Relaxed structures: β-AlGaO3/β-Al1.5Ga0.5O3 on β-Al1.25Ga0.75O3(001)

Each layer is strained to the substrate's lattice, and an alloy is one ordered cell. In a superlattice, the layers' middles were held while the interfaces relaxed.

A superlattice of the two layers (25 Al, 15 Ga and 60 O atoms), relaxed in r2SCAN:
100
Lattice="11.975 0 0 0 2.958 0 4.9692 0 27.574" pbc="T T T"
O 1.757 0 0.638
O 7.814 1.479 0.63
Al 10.614 0 1.101
Ga 4.614 1.479 1.115
O 5.655 0 1.424
O 11.546 1.479 1.38
Al 7.497 0 1.745
Al 1.413 1.479 1.741
O 9.33 0 2.373
O 3.244 1.479 2.393
O 1.252 0 3.102
O 7.343 1.479 3.09
Al 3.089 0 3.727
Al 9.167 1.479 3.751
O 4.924 0 4.047
O 11.015 1.479 4.064
Ga 5.96 1.479 4.349
Al 11.934 0 4.355
O 2.767 1.479 4.844
O 8.859 0 4.881
O 12.309 0 6.075
O 6.426 1.479 6.112
Al 9.233 0 6.601
Ga 3.233 1.479 6.608
O 4.272 0 6.912
O 10.155 1.479 6.885
Al 6.112 0 7.229
Al 12 1.479 7.199
O 7.939 0 7.857
O 1.847 1.479 7.862
O 11.838 0 8.577
O 5.955 1.479 8.572
Al 1.69 0 9.205
Al 7.777 1.479 9.235
O 3.53 0 9.522
O 9.622 1.479 9.549
Al 10.544 0 9.83
Ga 4.568 1.479 9.824
O 13.349 1.479 10.319
O 7.474 0 10.365
O 10.927 0 11.547
O 5.027 1.479 11.588
Al 7.842 0 12.091
Ga 13.815 1.479 12.083
O 2.873 0 12.385
O 8.766 1.479 12.384
Al 4.703 0 12.699
Al 10.622 1.479 12.672
O 6.528 0 13.331
O 12.448 1.479 13.349
O 10.486 0 14.028
O 4.536 1.479 14.041
Al 12.294 0 14.695
Al 6.338 1.479 14.698
O 14.125 0 15.029
O 8.148 1.479 15.057
Ga 3.188 1.479 15.342
Ga 9.178 0 15.357
O 5.987 0 15.811
O 11.957 1.479 15.815
O 9.61 0 17.131
O 3.615 1.479 17.122
Ga 6.407 0 17.593
Ga 12.393 1.479 17.594
O 13.426 0 17.908
O 7.438 1.479 17.908
Al 15.247 0 18.239
Al 9.259 1.479 18.239
O 5.077 0 18.909
O 11.064 1.479 18.909
O 9.095 0 19.585
O 15.083 1.479 19.585
Al 10.9 0 20.254
Al 4.913 1.479 20.254
O 12.721 0 20.585
O 6.734 1.479 20.585
Ga 7.766 0 20.897
Ga 13.753 1.479 20.897
O 4.568 0 21.369
O 10.555 1.479 21.369
O 8.193 0 22.676
O 14.181 1.479 22.676
Ga 4.995 0 23.148
Ga 10.983 1.479 23.148
O 6.03 1.479 23.449
O 12.017 0 23.463
Al 13.844 0 23.791
Al 7.848 1.479 23.784
O 15.639 0 24.462
O 9.651 1.479 24.456
O 7.685 0 25.129
O 13.678 1.479 25.147
Al 9.482 0 25.799
Al 15.476 1.479 25.825
O 11.301 0 26.129
O 5.325 1.479 26.104
Ga 6.344 0 26.425
Ga 12.331 1.479 26.434
O 9.139 1.479 26.916
O 15.172 0 26.961
